Relaxed crystal structures

U2SbN2 (I4/mmm), relaxed in r2SCAN+rVV10:
{"group": "I4/mmm", "cell": {"a": 3.883, "c": 12.292}, "sites": [["Sb", "2a", 0, 0, 0], ["U", "4e", 0, 0, 0.3427], ["N", "4d", 0, 0.5, 0.25]]}

ZnBe2N2 (I4/mmm), relaxed in r2SCAN+rVV10:
{"group": "I4/mmm", "cell": {"a": 3.1, "c": 10.412}, "sites": [["Zn", "2a", 0, 0, 0], ["Be", "4d", 0, 0.5, 0.25], ["N", "4e", 0, 0, 0.1737]]}

Be2MnN2 (I4/mmm), relaxed in r2SCAN+rVV10:
{"group": "I4/mmm", "cell": {"a": 3.074, "c": 10.722}, "sites": [["Mn", "2a", 0, 0, 0], ["Be", "4d", 0, 0.5, 0.25], ["N", "4e", 0, 0, 0.1751]]}

MgBe2N2 (I4/mmm), relaxed in r2SCAN+rVV10:
{"group": "I4/mmm", "cell": {"a": 3.143, "c": 10.77}, "sites": [["Mg", "2a", 0, 0, 0], ["Be", "4d", 0, 0.5, 0.25], ["N", "4e", 0, 0, 0.1772]]}

Ca2MgN2 (I4/mmm), relaxed in r2SCAN+rVV10:
{"group": "I4/mmm", "cell": {"a": 3.55, "c": 13.32}, "sites": [["Mg", "2a", 0, 0, 0], ["Ca", "4e", 0, 0, 0.3306], ["N", "4e", 0, 0, 0.1469]]}

Mn2NiN (I4/mmm), relaxed in r2SCAN+rVV10:
{"group": "I4/mmm", "cell": {"a": 2.887, "c": 10.465}, "sites": [["Ni", "2a", 0, 0, 0], ["N", "2b", 0, 0, 0.5], ["Mn", "4e", 0, 0, 0.3222]]}

ZnBe2N2 (I4/mmm), relaxed in r2SCAN:
{"group": "I4/mmm", "cell": {"a": 3.108, "c": 10.418}, "sites": [["Zn", "2a", 0, 0, 0], ["Be", "4d", 0, 0.5, 0.25], ["N", "4e", 0, 0, 0.1738]]}

ZnBe2N2 (I4/mmm), relaxed in PBEsol:
{"group": "I4/mmm", "cell": {"a": 3.104, "c": 10.407}, "sites": [["Zn", "2a", 0, 0, 0], ["Be", "4d", 0, 0.5, 0.25], ["N", "4e", 0, 0, 0.1736]]}
